Relaxed structures: Fm-3m Ac(110) on Pnma P2O5(100)

3 cells of Ac(110) on 2 of P2O5(100), with [1-1-2] along [001]; the film is strained by +2.4% and −0.2% in the plane and −0.7% along its normal. The learned potential PET-MAD placed the film on the substrate, for up to three pairs of terminations. DFT then relaxed up to 6 Å on each side of the interface, with the rest of the substrate held and the rest of the film rigid, and the same atoms of each slab alone.

The interface (Ac18O80P32), relaxed in r2SCAN+rVV10:
130
Lattice="0 7.0947 0 -9.7751 0 0 0 0 43.2" pbc="T T F"
O -6.124 6.561 6.693
O -1.236 6.561 6.693
P -6.109 5.934 7.987
P -1.222 5.934 7.987
O -9.769 4.971 8.269
O -7.324 4.96 8.286
O -4.882 4.971 8.269
O -2.437 4.96 8.286
O -6.11 2.228 8.394
O -1.222 2.228 8.394
P -8.553 4.912 9.276
P -3.665 4.912 9.276
O -6.108 6.874 9.271
O -1.22 6.874 9.271
P -6.11 1.339 9.53
P -1.223 1.339 9.53
O -8.558 3.374 9.627
O -3.67 3.374 9.627
O -8.556 5.878 10.351
O -3.668 5.878 10.351
O -9.767 1.429 10.52
O -7.342 1.428 10.519
O -4.88 1.429 10.52
O -2.454 1.428 10.519
P -8.555 2.371 10.838
P -3.667 2.371 10.838
O -6.11 4.155 11.188
O -1.222 4.155 11.188
O -8.554 2.894 12.194
O -3.667 2.894 12.194
P -6.109 4.648 12.557
P -1.221 4.648 12.557
O -7.324 5.58 12.905
O -4.895 5.58 12.905
O -2.437 5.58 12.905
O -0.007 5.58 12.905
O -6.109 1.127 12.988
O -1.222 1.127 12.988
O -6.109 3.616 13.736
O -1.222 3.616 13.736
P -8.553 5.626 13.885
P -3.666 5.626 13.885
P -6.109 2.079 14.069
P -1.222 2.079 14.069
O -8.553 0.069 14.218
O -3.666 0.069 14.218
O -9.768 2.033 15.049
O -7.338 2.033 15.049
O -4.88 2.033 15.049
O -2.451 2.033 15.049
O -8.553 4.675 14.966
O -3.666 4.675 14.966
P -8.553 1.107 15.389
P -3.666 1.107 15.389
O -6.109 6.475 15.718
O -1.222 6.475 15.718
O -8.553 0.62 16.759
O -3.666 0.62 16.759
P -6.109 5.988 17.087
P -1.222 5.988 17.087
O -7.324 5.062 17.428
O -4.895 5.062 17.428
O -2.437 5.062 17.428
O -0.007 5.062 17.428
O -6.109 2.42 17.511
O -1.222 2.42 17.511
O -6.109 7.026 18.259
O -1.222 7.026 18.259
P -8.553 5.016 18.408
P -3.666 5.016 18.408
P -6.109 1.468 18.592
P -1.222 1.468 18.592
O -8.553 3.479 18.741
O -3.666 3.479 18.741
O -8.553 5.967 19.489
O -3.666 5.967 19.489
O -9.768 1.515 19.572
O -7.338 1.515 19.572
O -4.88 1.515 19.572
O -2.451 1.515 19.572
P -8.557 2.449 19.924
P -3.662 2.451 19.92
O -6.011 4.199 20.2
O -1.255 4.074 20.318
O -3.686 2.937 21.288
O -8.522 2.966 21.28
P -6.102 4.722 21.553
P -1.222 4.585 21.681
O -7.32 5.645 21.791
O -2.419 5.614 21.946
O -4.902 5.717 21.935
O -0.002 5.511 21.958
O -1.025 1.221 22.231
O -6.123 3.731 22.754
P -3.647 5.913 22.831
O -1.334 3.66 22.927
P -8.516 5.811 22.851
O -3.561 0.391 22.972
O -6.175 1.14 23.049
O -8.53 0.119 23.28
P -0.883 2.131 23.351
P -5.979 2.461 23.669
O -4.378 2.59 23.957
O -8.285 4.835 23.957
O -3.714 5.228 24.131
P -3.55 1.315 24.268
O -9.529 2.326 24.295
O -2.132 1.873 24.432
O -6.682 2.683 24.975
Ac -7.301 0.092 25.472
O -4.077 0.591 25.456
Ac -8.839 3.772 26.192
P -0.389 6.532 26.235
Ac -3.015 5.601 26.632
O -6.957 5.201 26.711
Ac -2.957 2.074 28.89
Ac -6.226 4.735 28.897
Ac -9.578 7.047 29.041
Ac -6.209 1.122 30.691
Ac -3.015 5.803 30.736
Ac -9.563 3.47 30.771
Ac -3.003 2.282 32.825
Ac -6.262 4.647 32.825
Ac -9.52 7.012 32.825
Ac -6.267 1.107 34.768
Ac -9.525 3.472 34.768
Ac -3.009 5.837 34.768
Ac -3.008 2.298 36.574
Ac -6.266 4.663 36.574
Ac -9.524 7.028 36.574

The strained slab of Fm-3m Ac(110) alone (Ac18), relaxed in r2SCAN+rVV10:
18
Lattice="0 7.0947 0 -9.7751 0 0 0 0 23.04" pbc="T T F"
Ac -6.737 1.527 6.588
Ac -0.222 3.89 6.588
Ac -3.479 6.257 6.589
Ac -0.226 0.347 8.575
Ac -3.485 2.713 8.576
Ac -6.743 5.077 8.575
Ac -6.748 1.533 10.337
Ac -0.231 3.899 10.337
Ac -3.49 6.263 10.338
Ac -0.238 0.355 12.475
Ac -3.496 2.72 12.475
Ac -6.755 5.085 12.475
Ac -6.76 1.545 14.418
Ac -0.243 3.91 14.418
Ac -3.502 6.275 14.418
Ac -0.242 0.371 16.223
Ac -3.501 2.736 16.223
Ac -6.759 5.101 16.223
